Relaxed crystal structures

SbSiTe3 (R-3), relaxed in optB86b-vdW:
{"group": "R-3", "cell": {"a": 7.225, "c": 21.302}, "sites": [["Sb", "6c", 0, 0, 0.1664], ["Si", "6c", 0, 0, 0.4456], ["Te", "18f", -0.0007, 0.3338, 0.5928]]}

BiSiTe3 (P-31m), relaxed in optB86b-vdW:
{"group": "P-31m", "cell": {"a": 7.311, "c": 7.206}, "sites": [["Bi", "2c", "1/3", "2/3", 0], ["Si", "2e", 0, 0, 0.1614], ["Te", "6k", 0.3285, 0, 0.2791]]}

GeSiSe3 (C2/m), relaxed in optB86b-vdW:
{"group": "C2/m", "cell": {"a": 11.951, "b": 3.663, "c": 11.363, "beta": 90.77}, "sites": [["Ge", "4i", 0.101, 0, 0.1165], ["Si", "4i", 0.3945, 0, 0.2962], ["Se", "4i", 0.1479, 0, 0.583], ["Se", "4i", 0.3161, 0, 0.1134], ["Se", "4i", 0.4109, 0, 0.7193]]}

GeSiSe3 (P21/c), relaxed in optB86b-vdW:
{"group": "P2_1/c", "cell": {"a": 7.355, "b": 10.096, "c": 7.08, "beta": 105.2}, "sites": [["Ge", "4e", 0.1048, 0.1011, 0.2312], ["Si", "4e", 0.3217, 0.7951, 0.0188], ["Se", "4e", 0.5156, 0.7979, 0.3395], ["Se", "4e", 0.2241, 0.0043, 0.9092], ["Se", "4e", 0.0457, 0.6803, -0.0485]]}

In2SiS3 (P-1), relaxed in optB86b-vdW:
{"group": "P-1", "cell": {"a": 6.327, "b": 6.624, "c": 8.223, "alpha": 113.03, "beta": 92.42, "gamma": 105.29}, "sites": [["In", "2i", -0.0309, 0.1151, 0.3365], ["In", "2i", 0.2973, 0.746, 0.1044], ["Si", "2i", 0.4526, 0.5732, 0.6826], ["S", "2i", 0.1211, 0.5113, 0.7287], ["S", "2i", 0.3099, 0.2576, 0.0827], ["S", "2i", 0.5046, 0.7505, 0.5048]]}

Tl2SiS3 (P-1), relaxed in optB86b-vdW:
{"group": "P-1", "cell": {"a": 6.609, "b": 6.669, "c": 8.392, "alpha": 111.8, "beta": 90.62, "gamma": 112.17}, "sites": [["Tl", "2i", -0.06, 0.1126, 0.3293], ["Tl", "2i", 0.3139, 0.7416, 0.1085], ["Si", "2i", 0.4534, 0.5677, 0.6787], ["S", "2i", 0.1261, 0.4859, 0.7266], ["S", "2i", 0.2984, 0.2478, 0.0983], ["S", "2i", 0.521, 0.7538, 0.5042]]}
